Relaxed structures: R-3m CdCl2(0001) on F-43m BeTe(110)

10 cells of CdCl2(0001) on 6 of BeTe(110), with [10-10] along [1-1-2]; the film is strained by +3.9% and +1.8% in the plane and −2.8% along its normal. The learned potential PET-MAD placed the film on the substrate, for up to three pairs of terminations. DFT then relaxed up to 6 Å on each side of the interface, with the rest of the substrate held and the rest of the film rigid, and the same atoms of each slab alone.

The interface (60 Be, 40 Cd, 80 Cl and 60 Te atoms), relaxed in r2SCAN+rVV10:
240
Lattice="3.9915 5.6448 0 -15.966 11.2897 0 0 0 56" pbc="T T F"
Te 0.005 1.301 7.302
Te -7.978 6.946 7.302
Te -3.986 6.946 7.302
Te 0.005 6.946 7.302
Te -11.969 12.591 7.302
Te -7.978 12.591 7.302
Be -1.99 2.413 7.943
Be -9.974 8.058 7.943
Be -5.982 8.058 7.943
Be -1.99 8.058 7.943
Be -13.965 13.702 7.943
Be -9.974 13.702 7.943
Be 0.002 0.013 9.383
Be -7.981 5.658 9.383
Be -3.989 5.658 9.383
Be 0.002 5.658 9.383
Be -11.972 11.303 9.383
Be -7.981 11.303 9.383
Te -5.985 4.237 9.466
Te -1.993 4.237 9.466
Te 1.998 4.237 9.466
Te -13.968 9.882 9.466
Te -9.976 9.882 9.466
Te -5.985 9.882 9.466
Te 0.002 1.399 11.43
Te -7.981 7.044 11.43
Te -3.989 7.044 11.43
Te 0.002 7.044 11.43
Te -11.972 12.689 11.43
Te -7.981 12.689 11.43
Be -1.994 2.812 11.457
Be -9.977 8.457 11.457
Be -5.985 8.457 11.457
Be -1.994 8.457 11.457
Be -13.968 14.102 11.457
Be -9.977 14.102 11.457
Be 0 0 13.427
Te -5.987 4.234 13.427
Te -1.996 4.234 13.427
Te 1.996 4.234 13.427
Be -7.983 5.645 13.427
Be -3.991 5.645 13.427
Be 0 5.645 13.427
Te -13.97 9.879 13.427
Te -9.979 9.879 13.427
Te -5.987 9.879 13.427
Be -11.974 11.29 13.427
Be -7.983 11.29 13.427
Te 0 1.411 15.422
Be -1.996 2.822 15.422
Be 1.996 2.822 15.422
Te -7.983 7.056 15.422
Te -3.991 7.056 15.422
Te 0 7.056 15.422
Be -9.979 8.467 15.422
Be -5.987 8.467 15.422
Be -1.996 8.467 15.422
Te -11.974 12.701 15.422
Te -7.983 12.701 15.422
Be -9.979 14.112 15.422
Be 0 0 17.418
Te -5.987 4.234 17.418
Te -1.996 4.234 17.418
Te 1.996 4.234 17.418
Be -7.983 5.645 17.418
Be -3.991 5.645 17.418
Be 0 5.645 17.418
Te -13.97 9.879 17.418
Te -9.979 9.879 17.418
Te -5.987 9.879 17.418
Be -11.974 11.29 17.418
Be -7.983 11.29 17.418
Te 0 1.411 19.414
Be -1.996 2.822 19.414
Be 1.996 2.822 19.414
Te -7.983 7.056 19.414
Te -3.991 7.056 19.414
Te 0 7.056 19.414
Be -9.979 8.467 19.414
Be -5.987 8.467 19.414
Be -1.996 8.467 19.414
Te -11.974 12.701 19.414
Te -7.983 12.701 19.414
Be -9.979 14.112 19.414
Te -1.997 4.224 21.419
Te 1.998 4.221 21.416
Be -3.993 5.638 21.388
Be 0.004 5.638 21.389
Te -9.983 9.864 21.418
Te -5.988 9.867 21.417
Te -1.997 9.866 21.411
Be -11.976 11.282 21.39
Be -7.985 11.281 21.389
Be -3.991 11.284 21.389
Te -9.982 15.511 21.417
Be -11.974 16.93 21.389
Te -0.001 1.426 23.385
Be 1.999 2.833 23.449
Te -7.984 7.065 23.389
Te -3.994 7.061 23.388
Te 0.006 7.062 23.386
Be -1.993 8.467 23.431
Te -11.978 12.702 23.392
Te -7.993 12.704 23.388
Be -9.985 14.119 23.448
Be -1.994 2.838 23.458
Be -9.987 8.47 23.451
Be -5.988 8.479 23.452
Be -3.985 5.25 24.92
Be 0.006 5.256 24.923
Be -11.983 10.892 24.927
Be -7.998 10.896 24.922
Be -3.987 10.896 24.915
Be -11.978 16.553 24.913
Te -1.987 4.133 25.546
Te 2.004 4.129 25.53
Te -9.991 9.755 25.537
Te -5.991 9.786 25.529
Te -1.991 9.753 25.506
Te -9.995 15.418 25.527
Cl 0.065 0.099 28.845
Cl -12.275 13.056 28.847
Cl -3.172 2.322 28.913
Cl 0.428 4.044 28.915
Cl -2.77 6.3 28.954
Cl -9.478 6.851 28.981
Cl -12.623 9.115 28.951
Cl -9.044 10.839 28.989
Cl -6.34 4.629 29.073
Cl -5.896 8.526 29.067
Cd -14.555 13.26 30.225
Cd -10.955 14.961 30.206
Cd -1.812 4.211 30.283
Cd 1.794 5.919 30.276
Cd -1.403 8.152 30.337
Cd -11.345 11.028 30.307
Cd -8.168 8.739 30.366
Cd -4.592 10.44 30.429
Cd -7.745 12.712 30.372
Cd -4.981 6.475 30.451
Cl -0.85 2.131 31.636
Cl -13.644 11.209 31.621
Cl -13.211 15.133 31.603
Cl -4.019 4.372 31.725
Cl -0.46 6.082 31.682
Cl -10.424 8.964 31.722
Cl -10.061 12.926 31.671
Cl -7.267 6.686 31.794
Cl -3.626 8.346 31.774
Cl -6.849 10.644 31.763
Cl -1.762 4.261 34.596
Cl 1.83 5.954 34.596
Cl -4.955 6.519 34.596
Cl -1.363 8.212 34.596
Cl -8.149 8.777 34.596
Cl -4.556 10.47 34.596
Cl -11.342 11.035 34.596
Cl -7.75 12.728 34.596
Cl -14.535 13.293 34.596
Cl -10.943 14.986 34.596
Cd -0.831 2.192 35.979
Cd -4.025 4.45 35.979
Cd -0.432 6.144 35.979
Cd -7.218 6.708 35.979
Cd -3.625 8.402 35.979
Cd -10.411 8.966 35.979
Cd -6.819 10.659 35.979
Cd -13.604 11.224 35.979
Cd -10.012 12.918 35.979
Cd -13.205 15.175 35.979
Cl -3.094 2.381 37.361
Cl 0.498 4.074 37.361
Cl -6.287 4.639 37.361
Cl -2.695 6.332 37.361
Cl -9.48 6.897 37.361
Cl -5.888 8.59 37.361
Cl -12.674 9.155 37.361
Cl -9.081 10.848 37.361
Cl -15.867 11.413 37.361
Cl -12.274 13.106 37.361
Cl -0.831 2.191 40.227
Cl -4.024 4.449 40.227
Cl -0.432 6.143 40.227
Cl -7.217 6.707 40.227
Cl -3.625 8.4 40.227
Cl -10.411 8.965 40.227
Cl -6.818 10.658 40.227
Cl -13.604 11.223 40.227
Cl -10.011 12.916 40.227
Cl -13.205 15.174 40.227
Cd -3.093 2.38 41.609
Cd 0.499 4.074 41.609
Cd -6.286 4.638 41.609
Cd -2.694 6.332 41.609
Cd -9.48 6.896 41.609
Cd -5.887 8.59 41.609
Cd -12.673 9.154 41.609
Cd -9.08 10.848 41.609
Cd -15.866 11.412 41.609
Cd -12.274 13.106 41.609
Cl -1.764 4.263 42.991
Cl 1.829 5.956 42.991
Cl -4.957 6.521 42.991
Cl -1.364 8.214 42.991
Cl -8.15 8.778 42.991
Cl -4.558 10.472 42.991
Cl -11.343 11.036 42.991
Cl -7.751 12.73 42.991
Cl -14.536 13.294 42.991
Cl -10.944 14.988 42.991
Cl -3.071 2.413 45.921
Cl 0.521 4.106 45.921
Cl -6.264 4.671 45.921
Cl -2.672 6.364 45.921
Cl -9.458 6.929 45.921
Cl -5.865 8.622 45.921
Cl -12.651 9.187 45.921
Cl -9.059 10.88 45.921
Cl -15.844 11.444 45.921
Cl -12.252 13.138 45.921
Cd -1.74 4.297 47.3
Cd 1.853 5.991 47.3
Cd -4.933 6.555 47.3
Cd -1.341 8.249 47.3
Cd -8.126 8.813 47.3
Cd -4.534 10.507 47.3
Cd -11.319 11.071 47.3
Cd -7.727 12.764 47.3
Cd -14.513 13.329 47.3
Cd -10.92 15.022 47.3
Cl -0.806 2.232 48.686
Cl -4 4.49 48.686
Cl -0.407 6.184 48.686
Cl -7.193 6.748 48.686
Cl -3.6 8.442 48.686
Cl -10.386 9.006 48.686
Cl -6.794 10.7 48.686
Cl -13.579 11.264 48.686
Cl -9.987 12.958 48.686
Cl -13.18 15.216 48.686

The strained slab of R-3m CdCl2(0001) alone (40 Cd and 80 Cl atoms), relaxed in r2SCAN+rVV10:
120
Lattice="3.9915 5.6448 0 -15.966 11.2897 0 0 0 33.6" pbc="T T F"
Cl -3.119 2.344 6.908
Cl 0.474 4.038 6.908
Cl -6.312 4.602 6.908
Cl -2.72 6.296 6.908
Cl -9.505 6.86 6.908
Cl -5.913 8.553 6.908
Cl -12.698 9.118 6.908
Cl -9.106 10.812 6.908
Cl -15.892 11.376 6.908
Cl -12.299 13.069 6.908
Cd -1.784 4.229 8.294
Cd 1.808 5.923 8.294
Cd -4.977 6.487 8.294
Cd -1.385 8.181 8.294
Cd -8.171 8.745 8.294
Cd -4.578 10.439 8.294
Cd -11.364 11.003 8.294
Cd -7.771 12.697 8.294
Cd -14.557 13.261 8.294
Cd -10.965 14.955 8.294
Cl -0.851 2.161 9.673
Cl -4.044 4.419 9.673
Cl -0.452 6.113 9.673
Cl -7.237 6.677 9.673
Cl -3.645 8.371 9.673
Cl -10.43 8.935 9.673
Cl -6.838 10.629 9.673
Cl -13.624 11.193 9.673
Cl -10.031 12.887 9.673
Cl -13.224 15.145 9.673
Cl -1.76 4.262 12.602
Cl 1.832 5.956 12.602
Cl -4.953 6.52 12.602
Cl -1.361 8.214 12.602
Cl -8.147 8.778 12.602
Cl -4.554 10.472 12.602
Cl -11.34 11.036 12.602
Cl -7.747 12.73 12.602
Cl -14.533 13.294 12.602
Cl -10.941 14.988 12.602
Cd -0.829 2.194 13.985
Cd -4.022 4.452 13.985
Cd -0.43 6.145 13.985
Cd -7.216 6.71 13.985
Cd -3.623 8.403 13.985
Cd -10.409 8.968 13.985
Cd -6.816 10.661 13.985
Cd -13.602 11.226 13.985
Cd -10.01 12.919 13.985
Cd -13.203 15.177 13.985
Cl -3.092 2.382 15.367
Cl 0.5 4.076 15.367
Cl -6.285 4.64 15.367
Cl -2.693 6.334 15.367
Cl -9.478 6.898 15.367
Cl -5.886 8.592 15.367
Cl -12.672 9.156 15.367
Cl -9.079 10.85 15.367
Cl -15.865 11.414 15.367
Cl -12.272 13.108 15.367
Cl -0.829 2.193 18.232
Cl -4.022 4.45 18.232
Cl -0.43 6.144 18.232
Cl -7.215 6.708 18.232
Cl -3.623 8.402 18.232
Cl -10.408 8.966 18.232
Cl -6.816 10.66 18.232
Cl -13.602 11.224 18.232
Cl -10.009 12.918 18.232
Cl -13.202 15.176 18.232
Cd -3.091 2.382 19.615
Cd 0.501 4.075 19.615
Cd -6.284 4.64 19.615
Cd -2.692 6.333 19.615
Cd -9.477 6.898 19.615
Cd -5.885 8.591 19.615
Cd -12.671 9.156 19.615
Cd -9.078 10.849 19.615
Cd -15.864 11.414 19.615
Cd -12.272 13.107 19.615
Cl -1.761 4.264 20.997
Cl 1.831 5.958 20.997
Cl -4.955 6.522 20.997
Cl -1.362 8.215 20.997
Cl -8.148 8.78 20.997
Cl -4.555 10.473 20.997
Cl -11.341 11.038 20.997
Cl -7.749 12.731 20.997
Cl -14.534 13.296 20.997
Cl -10.942 14.989 20.997
Cl -3.069 2.414 23.927
Cl 0.523 4.108 23.927
Cl -6.262 4.672 23.927
Cl -2.67 6.366 23.927
Cl -9.456 6.93 23.927
Cl -5.863 8.624 23.927
Cl -12.649 9.188 23.927
Cl -9.056 10.882 23.927
Cl -15.842 11.446 23.927
Cl -12.25 13.139 23.927
Cd -1.738 4.299 25.306
Cd 1.855 5.992 25.306
Cd -4.931 6.557 25.306
Cd -1.338 8.25 25.306
Cd -8.124 8.815 25.306
Cd -4.532 10.508 25.306
Cd -11.317 11.073 25.306
Cd -7.725 12.766 25.306
Cd -14.51 13.331 25.306
Cd -10.918 15.024 25.306
Cl -0.804 2.234 26.692
Cl -3.998 4.492 26.692
Cl -0.405 6.185 26.692
Cl -7.191 6.75 26.692
Cl -3.598 8.443 26.692
Cl -10.384 9.008 26.692
Cl -6.792 10.701 26.692
Cl -13.577 11.266 26.692
Cl -9.985 12.959 26.692
Cl -13.178 15.217 26.692
